Relaxed surfaces of Bi4Y2Mg2NiCu (R3m)

Miller indices refer to the conventional cell with roughly a = 4.3 Å, c = 43.4 Å. A slab's termination, or an adsorbate's site, needn't be the most stable one. Unless it was free, the lattice is the bulk crystal's, which may come from another functional.

A (01-18) slab (32 Bi, 8 Cu, 16 Mg, 8 Ni and 16 Y atoms), relaxed in r2SCAN+rVV10 with the first 36 atoms held:
80
Lattice="8.8439 0 0 0 17.8186 0 0 0 27.8693" pbc="T T F"
Mg 2.211 11.019 12.25
Mg 6.633 11.019 12.25
Bi 0 -0.001 12.331
Bi 4.422 -0.001 12.331
Y 2.211 2.345 12.414
Y 6.633 2.345 12.414
Bi 0 4.542 12.393
Bi 4.422 4.542 12.393
Y 2.211 6.777 12.399
Y 6.633 6.777 12.399
Bi 0 8.995 12.392
Bi 4.422 8.995 12.392
Bi 0 13.461 12.4
Bi 4.422 13.461 12.4
Mg 2.211 15.678 12.393
Mg 6.633 15.678 12.393
Cu 0 11.213 13.943
Cu 4.422 11.213 13.943
Ni 0 15.644 13.926
Ni 4.422 15.644 13.926
Mg 0 8.824 15.388
Mg 4.422 8.824 15.388
Bi 2.211 2.347 15.531
Bi 6.633 2.347 15.531
Y 0 4.583 15.537
Y 4.422 4.583 15.537
Bi 2.211 6.8 15.53
Bi 6.633 6.8 15.53
Bi 2.211 11.267 15.538
Bi 6.633 11.267 15.538
Mg 0 13.483 15.531
Mg 4.422 13.483 15.531
Bi 2.211 15.623 15.469
Bi 6.633 15.623 15.469
Y 0 0.15 15.553
Y 4.422 0.15 15.553
Ni 0 2.309 8.103
Cu 4.422 15.46 8.213
Bi 2.307 2.209 9.149
Bi 6.537 2.209 9.149
Bi 2.221 6.777 9.104
Bi 6.622 6.777 9.104
Bi 2.179 11.208 9.072
Bi 6.665 11.208 9.072
Bi 2.054 15.598 9.207
Bi 6.79 15.598 9.207
Mg 4.422 13.034 9.332
Mg 0 13.183 9.257
Mg 4.422 0.034 9.355
Mg 0 0.09 9.388
Y 0 4.574 9.363
Y 4.422 4.617 9.363
Y 0 8.973 9.366
Y 4.422 9.015 9.361
Ni 2.217 0.014 10.778
Ni 6.627 0.014 10.778
Cu 2.201 13.371 10.832
Cu 6.643 13.371 10.832
Cu 2.208 8.988 17.128
Cu 6.636 8.988 17.128
Ni 2.214 13.471 17.059
Ni 6.63 13.471 17.059
Mg 2.316 6.399 18.362
Mg 6.528 6.399 18.362
Mg 2.147 11.316 18.548
Mg 6.697 11.316 18.548
Y 2.271 2.327 18.569
Y 6.573 2.327 18.569
Bi 0 13.498 18.646
Y 2.15 15.821 18.587
Y 6.694 15.821 18.587
Bi 4.422 13.512 18.656
Bi 4.422 0.097 18.807
Bi 0 0.194 18.796
Bi 4.422 8.954 18.755
Bi 0 9.227 18.759
Bi 0 4.442 18.905
Bi 4.422 4.528 18.86
Cu 0 6.865 19.58
Ni 4.422 11.239 19.733

A (01-18) slab (16 Bi, 4 Cu, 8 Mg, 4 Ni and 8 Y atoms), relaxed in r2SCAN+rVV10 with the first 20 atoms held:
40
Lattice="4.422 0 0 0 17.8186 0 0 0 26.4078" pbc="T T F"
Mg 2.211 2.24 10.788
Bi 0 0.216 10.93
Bi 0 4.682 10.939
Mg 2.211 6.899 10.931
Bi 0 9.039 10.87
Bi 0 13.582 10.931
Y 2.211 15.817 10.937
Y 2.211 11.385 10.953
Cu 0 2.434 12.481
Ni 0 6.865 12.465
Mg 0 0.045 13.926
Bi 2.211 6.844 14.008
Bi 2.211 2.488 14.077
Mg 0 4.704 14.069
Y 0 9.19 14.091
Bi 2.211 11.387 14.07
Y 0 13.622 14.075
Bi 2.211 15.84 14.068
Cu 2.211 0.239 15.62
Ni 2.211 4.67 15.603
Bi 2.211 2.468 7.624
Bi 2.211 11.254 7.735
Bi 2.211 15.775 7.662
Mg 0 4.514 7.805
Bi 2.211 6.84 7.778
Y 0 0.213 7.895
Mg 0 9.167 7.887
Y 0 13.533 7.907
Ni 2.211 9.027 9.308
Cu 2.211 4.604 9.374
Mg 2.211 15.373 16.874
Mg 2.211 2.542 17.092
Y 2.211 7.027 17.118
Y 2.211 11.28 17.103
Bi 0 4.757 17.218
Bi 0 0.302 17.292
Bi 0 9.149 17.356
Bi 0 13.426 17.465
Cu 0 15.813 18.307
Ni 0 2.548 18.383

A (01-15) slab (12 Bi, 3 Cu, 6 Mg, 3 Ni and 6 Y atoms), relaxed in r2SCAN+rVV10 with the first 10 atoms held:
30
Lattice="4.422 0 0 2.211 15.9359 0 0 0 25.3453" pbc="T T F"
Mg 2.211 13.543 11.159
Bi 4.422 11.371 11.603
Mg 2.211 8.947 11.936
Bi 4.422 6.99 12.474
Ni 4.422 13.811 12.669
Y 2.211 4.817 12.918
Bi 4.422 2.624 13.352
Cu 4.422 9.47 13.558
Y 2.211 0.475 13.806
Bi 2.211 14.094 14.186
Bi 2.211 12.839 7.993
Mg 4.422 14.654 8.049
Mg 4.422 10.594 8.604
Bi 2.211 8.59 8.747
Ni 2.211 15.219 9.321
Y 4.422 6.459 9.49
Bi 2.211 4.223 9.678
Cu 2.211 10.981 10.109
Y 4.422 2.108 10.294
Bi 4.422 15.755 10.72
Mg 4.422 12.007 14.648
Bi 2.211 9.901 15.158
Mg 4.422 7.167 15.305
Bi 2.211 5.321 16.24
Ni 2.211 12.33 16.175
Y 4.422 3.134 16.352
Cu 2.211 7.835 16.593
Bi 2.211 1.086 17.001
Y 2.211 14.884 17.247
Bi 4.422 12.578 17.583

A (01-12) slab (12 Bi, 3 Cu, 6 Mg, 3 Ni and 6 Y atoms), relaxed in r2SCAN+rVV10 with the first 14 atoms held:
30
Lattice="4.422 0 0 0 14.8235 0 0 0 27.5845" pbc="T T F"
Mg 2.211 11.267 11.422
Y 0 4.138 11.472
Bi 2.211 1.977 12.39
Bi 0 9.493 12.408
Cu 0 12.159 12.874
Mg 0 0.065 13.351
Y 2.211 7.487 13.353
Bi 0 5.46 14.295
Bi 2.211 12.883 14.297
Ni 2.211 0.684 14.755
Y 2.211 3.479 15.244
Mg 0 10.607 15.195
Bi 0 1.318 16.162
Bi 2.211 8.833 16.18
Mg 0 11.666 8.26
Bi 2.211 9.993 8.374
Cu 2.211 12.719 9.235
Mg 2.211 0.88 9.697
Y 0 8.113 9.724
Bi 2.211 6.044 10.337
Bi 0 13.691 10.388
Ni 0 1.376 11.044
Cu 2.211 11.475 16.647
Y 0 6.801 17.032
Mg 2.211 14.139 17.104
Bi 0 12.235 18.035
Bi 2.211 4.908 18.159
Ni 0 0.016 18.444
Y 0 2.894 18.916
Bi 2.211 0.732 19.714

A (0 1 -1 11) slab (16 Bi, 4 Cu, 8 Mg, 4 Ni and 8 Y atoms), relaxed in r2SCAN+rVV10 with the first 16 atoms held:
40
Lattice="4.422 0 0 2.211 20.2579 0 0 0 26.7287" pbc="T T F"
Bi 2.211 14.977 11.325
Mg 4.422 17.169 11.661
Bi 2.211 19.292 11.931
Y 2.211 1.339 12.377
Cu 2.211 12.517 12.5
Bi 4.422 3.512 12.696
Y 2.211 5.72 13.048
Ni 2.211 16.897 13.171
Bi 4.422 7.912 13.385
Mg 2.211 9.934 13.558
Bi 4.422 12.323 14.085
Mg 2.211 14.514 14.421
Bi 4.422 16.637 14.692
Y 2.211 18.942 15.137
Cu 4.422 9.863 15.261
Bi 2.211 0.858 15.457
Ni 4.422 1.914 8.057
Bi 4.422 17.51 8.563
Mg 2.211 19.544 8.94
Bi 2.211 1.648 9.201
Y 4.422 4.056 9.685
Bi 2.211 6.263 9.814
Cu 4.422 15.263 9.92
Y 4.422 8.43 10.395
Ni 4.422 19.496 10.386
Bi 2.211 10.667 10.455
Mg 4.422 12.602 10.902
Y 4.422 2.989 15.878
Ni 4.422 14.264 15.925
Bi 2.211 5.254 16.189
Mg 4.422 7.387 16.198
Bi 2.211 9.79 16.999
Mg 4.422 11.939 17.084
Bi 2.211 14.003 17.504
Cu 2.211 7.341 17.672
Y 4.422 16.284 17.803
Bi 2.211 18.388 18.346
Y 2.211 0.28 18.446
Mg 2.211 3.988 18.707
Bi 4.422 2.387 19.221
